Relaxed structures: Im-3m W(100) on Pnma IrGe(101)

6 cells of W(100) on 2 of IrGe(101), with [021] along [010]; the film is strained by +4.0% and −4.6% in the plane and +0.6% along its normal. The learned potential PET-MAD placed the film on the substrate, for up to three pairs of terminations. DFT then relaxed up to 6 Å on each side of the interface, with the rest of the substrate held and the rest of the film rigid, and the same atoms of each slab alone.

The interface (Ge24Ir24W48), relaxed in r2SCAN+rVV10:
96
Lattice="-7.1016 0 0 -3.5508 -8.3684 0 0 0 38.4" pbc="T T F"
Ge -6.224 -4.244 7.173
Ge -2.673 -4.244 7.173
Ge -9.77 -7.806 7.705
Ge -6.219 -7.806 7.705
Ir -7.997 -6.003 7.867
Ir -4.447 -6.003 7.867
Ir -6.216 -1.893 8.02
Ir -2.666 -1.893 8.02
Ir -4.442 -0.001 9.513
Ir -0.891 -0.001 9.513
Ir -6.216 -4.261 9.618
Ir -2.665 -4.261 9.618
Ge -7.991 -2.496 9.613
Ge -4.44 -2.496 9.613
Ge -7.989 -5.987 10.31
Ge -4.438 -5.987 10.31
Ge -9.767 -8.085 11.237
Ge -6.217 -8.085 11.237
Ge -6.212 -3.18 11.894
Ge -2.662 -3.18 11.894
Ir -6.212 -5.671 12.017
Ir -2.662 -5.671 12.017
Ir -4.438 -1.462 11.97
Ir -0.887 -1.462 11.97
Ir -9.693 -7.909 13.722
Ir -4.35 -3.77 13.696
Ir -8.103 -3.647 13.733
Ir -6.235 -7.912 13.76
Ge -4.412 -6.252 13.812
Ge -7.978 -6.133 13.847
Ge -4.362 -1.331 14.352
Ge -0.952 -1.223 14.481
Ge -6.198 -3.394 15.257
Ge -2.697 -3.466 15.587
Ir -6.092 -0.975 16.042
Ge -9.707 -6.76 16.078
Ir -4.56 -5.248 16.149
Ir -7.854 -5.075 16.164
Ge -6.311 -6.961 16.271
Ir -2.925 -1.04 16.336
Ge -0.811 -0.713 17.529
Ir -6.342 -3.296 17.854
Ge -4.78 -1.28 17.975
Ge -4.198 -4.234 18.337
Ir -3.965 -6.879 18.595
Ge -7.831 -5.448 18.572
Ir -6.677 -7.939 18.816
Ir -2.099 -2.349 18.793
W -8.882 -7.406 20.183
W -7.055 -3.249 20.245
W -5.72 -5.9 20.289
W -2.692 -4.707 20.27
W -4.103 -1.889 20.336
W -1.024 -0.455 20.275
W -6.689 -8.108 21.756
W -3.752 -6.706 21.829
W -7.841 -5.334 21.838
W -4.92 -3.91 21.844
W -1.989 -2.533 21.837
W -6.119 -1.128 21.823
W -8.773 -7.416 23.405
W -5.798 -6.018 23.428
W -2.839 -4.626 23.403
W -6.995 -3.223 23.43
W -4.037 -1.833 23.428
W -1.092 -0.443 23.392
W -6.702 -8.106 24.971
W -3.736 -6.715 24.987
W -7.881 -5.319 24.984
W -4.919 -3.925 24.992
W -1.966 -2.524 24.991
W -6.108 -1.131 24.989
W -8.769 -7.412 26.586
W -5.81 -6.017 26.586
W -2.851 -4.622 26.586
W -6.994 -3.228 26.586
W -4.035 -1.833 26.586
W -1.076 -0.438 26.586
W -6.698 -8.108 28.139
W -3.739 -6.714 28.139
W -7.881 -5.319 28.139
W -4.922 -3.924 28.139
W -1.963 -2.53 28.139
W -6.106 -1.135 28.139
W -8.768 -7.411 29.789
W -5.809 -6.016 29.789
W -2.85 -4.621 29.789
W -6.992 -3.227 29.789
W -4.033 -1.832 29.789
W -1.074 -0.437 29.789
W -6.694 -8.112 31.203
W -3.735 -6.717 31.203
W -7.878 -5.323 31.203
W -4.919 -3.928 31.203
W -1.96 -2.533 31.203
W -6.102 -1.138 31.203

The strained slab of Im-3m W(100) alone (W48), relaxed in r2SCAN+rVV10:
48
Lattice="-7.1016 0 0 -3.5508 -8.3684 0 0 0 24" pbc="T T F"
W -8.511 -7.473 6.563
W -6.085 -6.016 6.559
W -2.844 -4.642 6.632
W -6.736 -3.289 6.564
W -4.308 -1.827 6.559
W -1.073 -0.459 6.632
W -3.743 -6.733 7.987
W -1.967 -2.549 7.988
W -6.655 -8.137 8.078
W -7.927 -5.327 8.077
W -4.879 -3.953 8.076
W -6.153 -1.143 8.076
W -8.777 -7.431 9.656
W -5.806 -6.034 9.656
W -2.855 -4.641 9.701
W -7.001 -3.247 9.656
W -4.031 -1.85 9.656
W -1.08 -0.457 9.701
W -6.701 -8.126 11.239
W -3.741 -6.733 11.227
W -7.884 -5.338 11.238
W -4.925 -3.942 11.239
W -1.966 -2.548 11.227
W -6.108 -1.154 11.238
W -8.772 -7.43 12.839
W -5.813 -6.035 12.839
W -2.854 -4.64 12.839
W -6.997 -3.246 12.839
W -4.037 -1.851 12.839
W -1.079 -0.456 12.839
W -6.7 -8.127 14.392
W -3.741 -6.732 14.392
W -7.884 -5.337 14.392
W -4.925 -3.942 14.392
W -1.966 -2.548 14.392
W -6.109 -1.153 14.392
W -8.77 -7.429 16.042
W -5.811 -6.034 16.042
W -2.852 -4.639 16.042
W -6.995 -3.245 16.042
W -4.036 -1.85 16.042
W -1.077 -0.455 16.042
W -6.697 -8.13 17.455
W -3.737 -6.735 17.455
W -7.88 -5.341 17.455
W -4.921 -3.946 17.455
W -1.962 -2.551 17.455
W -6.105 -1.156 17.455
